Relaxed surfaces of Nb2S (Fmm2)

Miller indices refer to the conventional cell with roughly a = 3.3 Å, b = 11.4 Å, c = 5.3 Å. A slab's termination, or an adsorbate's site, needn't be the most stable one. Unless it was free, the lattice is the bulk crystal's, which may come from another functional.

A (010) slab (12 Nb and 6 S atoms), relaxed in r2SCAN+D4:
18
Lattice="3.3136 0 0 0 5.2891 0 0 0 31.8956" pbc="T T F"
S 0 3.588 7.525
Nb 1.657 2.655 9.116
Nb 0 0.097 9.156
Nb 1.657 5.234 11.325
Nb 0 2.62 11.373
S 0 0.804 13.097
S 1.657 3.454 13.106
Nb 0 2.602 14.81
Nb 1.657 5.257 14.809
Nb 1.657 2.613 17.086
Nb 0 5.247 17.085
S 1.657 0.809 18.79
S 0 3.448 18.799
Nb 0 5.264 20.523
Nb 1.657 2.589 20.57
Nb 0 2.742 22.739
Nb 1.657 0.01 22.78
S 0 0.944 24.371

A (010) slab (6 Nb and 3 S atoms), relaxed in r2SCAN+D4 with the first 3 atoms held:
9
Lattice="3.1207 0 0 -1.3615 2.8081 0 0 0 30.1735" pbc="T T F"
S 2.409 0.446 13.095
Nb 0.881 1.403 14.817
Nb -1.36 2.807 17.078
S 0.019 1.943 7.462
Nb 2.971 0.094 9.043
Nb 0.869 1.41 11.376
S 0.166 1.851 18.773
Nb -1.341 2.796 20.566
Nb 0.893 1.396 22.657

A (001) slab (12 Nb and 6 S atoms), relaxed in r2SCAN+D4 with the first 6 atoms held:
18
Lattice="3.3136 0 0 -1.6568 5.7052 0 0 0 28.8444" pbc="T T F"
S 0 0 12.679
Nb 1.657 1.722 13.521
Nb 0 3.983 13.521
S 1.657 0 15.324
Nb 0 1.722 16.165
Nb 1.657 3.983 16.165
S 0 0 7.163
Nb 1.657 1.659 8.288
Nb 0 4.046 8.288
S 1.657 0 10.028
Nb 0 1.72 10.863
Nb 1.657 3.985 10.863
S 0 0 17.962
Nb 1.657 1.698 18.794
Nb 0 4.007 18.794
S 1.657 0 20.818
Nb 0 1.817 21.151
Nb 1.657 3.888 21.151

A (011) slab (14 Nb and 7 S atoms), relaxed in r2SCAN+D4 with the first 9 atoms held:
21
Lattice="3.3136 0 0 0 6.2883 0 0 0 30.1269" pbc="T T F"
Nb 0 5.626 12.189
Nb 1.657 1.389 13.14
S 0 3.305 13.1
Nb 1.657 4.514 14.588
Nb 0 0.277 15.539
S 1.657 2.193 15.5
Nb 0 3.401 16.987
S 0 1.081 17.899
Nb 1.657 5.453 17.938
Nb 0 1.548 7.72
S 0 5.419 7.889
Nb 1.657 3.576 8.45
Nb 1.657 0.383 9.66
S 1.657 4.405 10.702
Nb 0 2.474 10.762
Nb 1.657 2.285 19.373
S 1.657 6.267 20.303
Nb 0 4.365 20.391
Nb 0 1.261 21.663
Nb 1.657 3.34 22.452
S 0 5.163 22.873

A (021) slab (32 Nb and 16 S atoms), relaxed in r2SCAN+D4 with the first 20 atoms held:
48
Lattice="3.3136 0 0 0 15.5595 0 0 0 30.295" pbc="T T F"
Nb 0 7.104 12.806
Nb 1.657 14.883 12.806
Nb 0 3.648 13.208
Nb 1.657 11.427 13.208
S 0 1.159 13.36
S 1.657 8.939 13.36
Nb 1.657 5.306 14.745
Nb 0 13.086 14.745
Nb 1.657 1.85 15.147
Nb 0 9.63 15.147
S 0 7.141 15.299
S 1.657 14.921 15.299
Nb 0 3.508 16.685
Nb 1.657 11.288 16.685
Nb 0 0.052 17.087
Nb 1.657 7.832 17.087
S 1.657 5.343 17.238
S 0 13.123 17.238
Nb 1.657 1.71 18.624
Nb 0 9.49 18.624
S 0 14.797 7.345
Nb 0 1.555 7.416
S 1.657 8.938 8.2
Nb 1.657 2.848 9.05
Nb 0 10.595 9.113
S 0 4.924 9.177
Nb 1.657 15.084 9.196
S 1.657 12.578 9.25
Nb 0 7.388 9.41
Nb 0 1.135 10.864
Nb 1.657 8.903 10.907
Nb 1.657 5.466 11.125
Nb 0 13.244 11.162
S 1.657 3.029 11.454
S 0 10.826 11.463
Nb 0 6.062 18.97
Nb 1.657 13.853 18.961
S 1.657 11.263 19.099
S 0 3.542 19.174
Nb 0 0.01 20.528
Nb 1.657 7.793 20.547
Nb 0 12.178 20.79
Nb 1.657 4.518 20.88
S 1.657 1.709 21.241
S 0 9.599 21.445
Nb 0 6.224 22.037
Nb 1.657 13.805 22.207
Nb 1.657 11.229 22.678
